Relaxed structures: Ca2Al2Te5

Biaxial strain was applied to Ca2Al2Te5 in the (0001) plane. Positive strain is tensile. Indices refer to the conventional cell of the ordered crystal (P-3m1). The atoms and the rest of the lattice relaxed, so that the only stress is the imposed one.

Ca2Al2Te5 (P-3m1), relaxed in PBEsol+D3(BJ) (GPAW):
{"group": "P-3m1", "cell": {"a": 4.237, "c": 17.651}, "sites": [["Al", "2d", "1/3", "2/3", 0.6541], ["Ca", "2d", "1/3", "2/3", 0.1048], ["Te", "1a", 0, 0, 0], ["Te", "2d", "1/3", "2/3", 0.4112], ["Te", "2d", "1/3", "2/3", 0.7953]]}

Ca2Al2Te5 (P-3m1), -1.6% biaxial strain in the (0001) plane, relaxed in HSE06+D3 (VASP):
{"group": "P-3m1", "cell": {"a": 4.259, "c": 18.476}, "sites": [["Al", "2d", "1/3", "2/3", 0.6628], ["Ca", "2d", "1/3", "2/3", 0.1037], ["Te", "1a", 0, 0, 0], ["Te", "2d", "1/3", "2/3", 0.3993], ["Te", "2d", "1/3", "2/3", 0.7979]]}

Ca2Al2Te5 (P-3m1), -1.6% biaxial strain in the (0001) plane, relaxed in rev-vdW-DF2 (VASP):
{"group": "P-3m1", "cell": {"a": 4.27, "c": 18.316}, "sites": [["Al", "2d", "1/3", "2/3", 0.6596], ["Ca", "2d", "1/3", "2/3", 0.1039], ["Te", "1a", 0, 0, 0], ["Te", "2d", "1/3", "2/3", 0.4052], ["Te", "2d", "1/3", "2/3", 0.7972]]}

Ca2Al2Te5 (P-3m1), -1.6% biaxial strain in the (0001) plane, relaxed in r2SCAN+D3(BJ) (VASP):
{"group": "P-3m1", "cell": {"a": 4.253, "c": 18.349}, "sites": [["Al", "2d", "1/3", "2/3", 0.6604], ["Ca", "2d", "1/3", "2/3", 0.1041], ["Te", "1a", 0, 0, 0], ["Te", "2d", "1/3", "2/3", 0.4025], ["Te", "2d", "1/3", "2/3", 0.7965]]}

Ca2Al2Te5 (P-3m1), -0.8% biaxial strain in the (0001) plane, relaxed in HSE06+D3 (VASP):
{"group": "P-3m1", "cell": {"a": 4.294, "c": 18.387}, "sites": [["Al", "2d", "1/3", "2/3", 0.6625], ["Ca", "2d", "1/3", "2/3", 0.1036], ["Te", "1a", 0, 0, 0], ["Te", "2d", "1/3", "2/3", 0.3991], ["Te", "2d", "1/3", "2/3", 0.7984]]}

Ca2Al2Te5 (P-3m1), -0.8% biaxial strain in the (0001) plane, relaxed in rev-vdW-DF2 (VASP):
{"group": "P-3m1", "cell": {"a": 4.304, "c": 18.219}, "sites": [["Al", "2d", "1/3", "2/3", 0.6592], ["Ca", "2d", "1/3", "2/3", 0.1038], ["Te", "1a", 0, 0, 0], ["Te", "2d", "1/3", "2/3", 0.4051], ["Te", "2d", "1/3", "2/3", 0.7977]]}

Ca2Al2Te5 (P-3m1), -0.8% biaxial strain in the (0001) plane, relaxed in r2SCAN+D3(BJ) (VASP):
{"group": "P-3m1", "cell": {"a": 4.288, "c": 18.262}, "sites": [["Al", "2d", "1/3", "2/3", 0.6602], ["Ca", "2d", "1/3", "2/3", 0.104], ["Te", "1a", 0, 0, 0], ["Te", "2d", "1/3", "2/3", 0.4023], ["Te", "2d", "1/3", "2/3", 0.797]]}

Ca2Al2Te5 (P-3m1), +0.8% biaxial strain in the (0001) plane, relaxed in HSE06+D3 (VASP):
{"group": "P-3m1", "cell": {"a": 4.363, "c": 18.192}, "sites": [["Al", "2d", "1/3", "2/3", 0.6617], ["Ca", "2d", "1/3", "2/3", 0.1035], ["Te", "1a", 0, 0, 0], ["Te", "2d", "1/3", "2/3", 0.3989], ["Te", "2d", "1/3", "2/3", 0.7993]]}

Ca2Al2Te5 (P-3m1), +0.8% biaxial strain in the (0001) plane, relaxed in rev-vdW-DF2 (VASP):
{"group": "P-3m1", "cell": {"a": 4.374, "c": 18.03}, "sites": [["Al", "2d", "1/3", "2/3", 0.6584], ["Ca", "2d", "1/3", "2/3", 0.1037], ["Te", "1a", 0, 0, 0], ["Te", "2d", "1/3", "2/3", 0.4049], ["Te", "2d", "1/3", "2/3", 0.7987]]}

Ca2Al2Te5 (P-3m1), +0.8% biaxial strain in the (0001) plane, relaxed in r2SCAN+D3(BJ) (VASP):
{"group": "P-3m1", "cell": {"a": 4.357, "c": 18.07}, "sites": [["Al", "2d", "1/3", "2/3", 0.6592], ["Ca", "2d", "1/3", "2/3", 0.104], ["Te", "1a", 0, 0, 0], ["Te", "2d", "1/3", "2/3", 0.4022], ["Te", "2d", "1/3", "2/3", 0.7978]]}

Ca2Al2Te5 (P-3m1), +1.6% biaxial strain in the (0001) plane, relaxed in HSE06+D3 (VASP):
{"group": "P-3m1", "cell": {"a": 4.398, "c": 18.089}, "sites": [["Al", "2d", "1/3", "2/3", 0.6612], ["Ca", "2d", "1/3", "2/3", 0.1035], ["Te", "1a", 0, 0, 0], ["Te", "2d", "1/3", "2/3", 0.399], ["Te", "2d", "1/3", "2/3", 0.7997]]}

Ca2Al2Te5 (P-3m1), +1.6% biaxial strain in the (0001) plane, relaxed in rev-vdW-DF2 (VASP):
{"group": "P-3m1", "cell": {"a": 4.408, "c": 17.926}, "sites": [["Al", "2d", "1/3", "2/3", 0.6579], ["Ca", "2d", "1/3", "2/3", 0.1037], ["Te", "1a", 0, 0, 0], ["Te", "2d", "1/3", "2/3", 0.405], ["Te", "2d", "1/3", "2/3", 0.7992]]}

Ca2Al2Te5 (P-3m1), +1.6% biaxial strain in the (0001) plane, relaxed in r2SCAN+D3(BJ) (VASP):
{"group": "P-3m1", "cell": {"a": 4.392, "c": 17.975}, "sites": [["Al", "2d", "1/3", "2/3", 0.6589], ["Ca", "2d", "1/3", "2/3", 0.1039], ["Te", "1a", 0, 0, 0], ["Te", "2d", "1/3", "2/3", 0.4022], ["Te", "2d", "1/3", "2/3", 0.7983]]}

Ca2Al2Te5 (P-3m1), +1.6% biaxial strain in the (0001) plane, relaxed in PBEsol+D3(BJ) (GPAW):
{"group": "P-3m1", "cell": {"a": 4.305, "c": 17.44}, "sites": [["Al", "2d", "1/3", "2/3", 0.6531], ["Ca", "2d", "1/3", "2/3", 0.1047], ["Te", "1a", 0, 0, 0], ["Te", "2d", "1/3", "2/3", 0.4111], ["Te", "2d", "1/3", "2/3", 0.7963]]}

Ca2Al2Te5 (P-3m1), +1.6% biaxial strain in the (0001) plane, other dimensions held, relaxed in HSE06+D3 (VASP):
{"group": "P-3m1", "cell": {"a": 4.398, "c": 18.294}, "sites": [["Al", "2d", "1/3", "2/3", 0.6642], ["Ca", "2d", "1/3", "2/3", 0.1027], ["Te", "1a", 0, 0, 0], ["Te", "2d", "1/3", "2/3", 0.3956], ["Te", "2d", "1/3", "2/3", 0.8012]]}

Ca2Al2Te5 (P-3m1), +1.6% biaxial strain in the (0001) plane, other dimensions held, relaxed in rev-vdW-DF2 (VASP):
{"group": "P-3m1", "cell": {"a": 4.408, "c": 18.125}, "sites": [["Al", "2d", "1/3", "2/3", 0.6603], ["Ca", "2d", "1/3", "2/3", 0.1031], ["Te", "1a", 0, 0, 0], ["Te", "2d", "1/3", "2/3", 0.4023], ["Te", "2d", "1/3", "2/3", 0.8002]]}

Ca2Al2Te5 (P-3m1), +1.6% biaxial strain in the (0001) plane, other dimensions held, relaxed in r2SCAN+D3(BJ) (VASP):
{"group": "P-3m1", "cell": {"a": 4.392, "c": 18.159}, "sites": [["Al", "2d", "1/3", "2/3", 0.6614], ["Ca", "2d", "1/3", "2/3", 0.1033], ["Te", "1a", 0, 0, 0], ["Te", "2d", "1/3", "2/3", 0.3994], ["Te", "2d", "1/3", "2/3", 0.7995]]}
